Relaxed structures from a DFT study of CCHOH adsorbed on Ru(0001)

They can include metastable forms and reference structures, such as a clean host or a free molecule. Learned potentials proposed many of the starting structures, and made any amorphous part.

A slab (C2H2ORu64), relaxed in rev-vdW-DF2 with the first 32 atoms held:
69
Lattice="10.8425 0 0 -5.4212 9.3898 0 0 0 22.5" pbc="T T F"
Ru 0 1.565 6
Ru 2.711 1.565 6
Ru 5.421 1.565 6
Ru 8.132 1.565 6
Ru -1.355 3.912 6
Ru 1.355 3.912 6
Ru 4.066 3.912 6
Ru 6.777 3.912 6
Ru -2.711 6.26 6
Ru 0 6.26 6
Ru 2.711 6.26 6
Ru 5.421 6.26 6
Ru -4.066 8.607 6
Ru -1.355 8.607 6
Ru 1.355 8.607 6
Ru 4.066 8.607 6
Ru 1.355 0.783 8.138
Ru 4.066 0.783 8.138
Ru 6.777 0.783 8.138
Ru 9.487 0.783 8.138
Ru 0 3.13 8.138
Ru 2.711 3.13 8.138
Ru 5.421 3.13 8.138
Ru 8.132 3.13 8.138
Ru -1.355 5.477 8.138
Ru 1.355 5.477 8.138
Ru 4.066 5.477 8.138
Ru 6.777 5.477 8.138
Ru -2.711 7.825 8.138
Ru 0 7.825 8.138
Ru 2.711 7.825 8.138
Ru 5.421 7.825 8.138
Ru 1.362 8.599 10.242
Ru 0.013 1.563 10.268
Ru 2.707 1.565 10.266
Ru 5.433 1.564 10.27
Ru 8.132 1.563 10.275
Ru -1.349 3.907 10.272
Ru 1.363 3.898 10.27
Ru 4.075 3.906 10.272
Ru 6.784 3.91 10.269
Ru -2.703 6.257 10.268
Ru 0.008 6.259 10.27
Ru 2.712 6.259 10.277
Ru 5.426 6.257 10.269
Ru -4.058 8.604 10.27
Ru -1.339 8.599 10.27
Ru 4.065 8.603 10.274
Ru 1.356 0.767 12.333
Ru 4.035 0.802 12.322
Ru 9.525 0.803 12.327
Ru -0.004 3.128 12.33
Ru 2.726 3.13 12.331
Ru 5.425 3.13 12.333
Ru 8.136 3.131 12.335
Ru 1.355 5.428 12.328
Ru -1.349 5.482 12.338
Ru 4.059 5.483 12.335
Ru 6.78 5.478 12.33
Ru -2.677 7.829 12.337
Ru 5.403 7.824 12.335
Ru 6.782 0.841 12.384
Ru -0.071 7.783 12.408
Ru 2.79 7.792 12.407
C 1.362 8.54 13.613
C 6.739 0.037 14.696
H -0.556 9.236 14.969
H 7.638 0.407 15.196
O 5.628 0.273 15.429

A slab (C2H2ORu64), relaxed in rev-vdW-DF2 with the first 32 atoms held:
69
Lattice="10.8425 0 0 -5.4212 9.3898 0 0 0 22.5" pbc="T T F"
Ru 0 1.565 6
Ru 2.711 1.565 6
Ru 5.421 1.565 6
Ru 8.132 1.565 6
Ru -1.355 3.912 6
Ru 1.355 3.912 6
Ru 4.066 3.912 6
Ru 6.777 3.912 6
Ru -2.711 6.26 6
Ru 0 6.26 6
Ru 2.711 6.26 6
Ru 5.421 6.26 6
Ru -4.066 8.607 6
Ru -1.355 8.607 6
Ru 1.355 8.607 6
Ru 4.066 8.607 6
Ru 1.355 0.783 8.138
Ru 4.066 0.783 8.138
Ru 6.777 0.783 8.138
Ru 9.487 0.783 8.138
Ru 0 3.13 8.138
Ru 2.711 3.13 8.138
Ru 5.421 3.13 8.138
Ru 8.132 3.13 8.138
Ru -1.355 5.477 8.138
Ru 1.355 5.477 8.138
Ru 4.066 5.477 8.138
Ru 6.777 5.477 8.138
Ru -2.711 7.825 8.138
Ru 0 7.825 8.138
Ru 2.711 7.825 8.138
Ru 5.421 7.825 8.138
Ru -2.71 6.261 10.236
Ru 0.007 1.557 10.273
Ru 2.718 1.555 10.272
Ru 5.427 1.557 10.271
Ru 8.137 1.561 10.29
Ru -1.344 3.903 10.271
Ru 1.362 3.91 10.265
Ru 4.076 3.909 10.271
Ru 6.783 3.908 10.27
Ru 0.017 6.265 10.259
Ru 2.717 6.253 10.266
Ru 5.424 6.264 10.265
Ru -4.048 8.595 10.282
Ru -1.361 8.597 10.273
Ru 1.372 8.613 10.273
Ru 4.062 8.614 10.271
Ru 4.053 0.749 12.341
Ru 1.364 0.765 12.343
Ru 6.767 0.776 12.336
Ru 9.502 0.783 12.336
Ru 0.034 3.105 12.325
Ru 2.715 3.123 12.33
Ru 5.417 3.136 12.331
Ru -1.299 5.443 12.337
Ru 1.365 5.478 12.327
Ru 4.067 5.481 12.337
Ru 0.041 7.848 12.327
Ru 2.708 7.811 12.332
Ru 5.384 7.85 12.33
Ru 8.147 3.122 12.382
Ru 6.669 5.429 12.367
Ru -2.7 7.86 12.446
C -2.788 6.192 13.598
C -1.987 5.342 14.397
O 8.324 4.02 14.637
H -1.828 3.495 15.092
H -1.329 5.688 15.199

A slab (C2H2ORu64), relaxed in rev-vdW-DF2 with the first 32 atoms held:
69
Lattice="10.8425 0 0 -5.4212 9.3898 0 0 0 22.5" pbc="T T F"
Ru 0 1.565 6
Ru 2.711 1.565 6
Ru 5.421 1.565 6
Ru 8.132 1.565 6
Ru -1.355 3.912 6
Ru 1.355 3.912 6
Ru 4.066 3.912 6
Ru 6.777 3.912 6
Ru -2.711 6.26 6
Ru 0 6.26 6
Ru 2.711 6.26 6
Ru 5.421 6.26 6
Ru -4.066 8.607 6
Ru -1.355 8.607 6
Ru 1.355 8.607 6
Ru 4.066 8.607 6
Ru 1.355 0.783 8.138
Ru 4.066 0.783 8.138
Ru 6.777 0.783 8.138
Ru 9.487 0.783 8.138
Ru 0 3.13 8.138
Ru 2.711 3.13 8.138
Ru 5.421 3.13 8.138
Ru 8.132 3.13 8.138
Ru -1.355 5.477 8.138
Ru 1.355 5.477 8.138
Ru 4.066 5.477 8.138
Ru 6.777 5.477 8.138
Ru -2.711 7.825 8.138
Ru 0 7.825 8.138
Ru 2.711 7.825 8.138
Ru 5.421 7.825 8.138
Ru -1.362 3.929 10.222
Ru 4.088 3.923 10.248
Ru -4.054 8.603 10.244
Ru 0.011 1.555 10.276
Ru 2.713 1.553 10.267
Ru 5.429 1.564 10.268
Ru 8.139 1.567 10.268
Ru 1.354 3.907 10.254
Ru 6.784 3.905 10.272
Ru -2.7 6.26 10.277
Ru 0.015 6.25 10.293
Ru 2.712 6.253 10.279
Ru 5.429 6.264 10.273
Ru -1.35 8.601 10.277
Ru 1.366 8.603 10.266
Ru 4.077 8.598 10.271
Ru 4.106 0.756 12.337
Ru 6.78 0.784 12.332
Ru 9.455 0.754 12.33
Ru 5.433 3.134 12.325
Ru 8.152 3.133 12.327
Ru -1.364 5.479 12.327
Ru 4.106 5.506 12.319
Ru 6.784 5.472 12.331
Ru -2.708 7.842 12.331
Ru 0.004 7.839 12.333
Ru 2.716 7.826 12.335
Ru 5.433 7.841 12.332
Ru -0.053 3.083 12.363
Ru 2.77 3.151 12.355
Ru 1.366 5.477 12.393
Ru 1.375 0.827 12.456
C 1.282 2.443 13.71
C 2.092 3.322 14.446
O 1.567 4.655 14.63
H 2.254 5.196 15.072
H 2.794 3.03 15.233
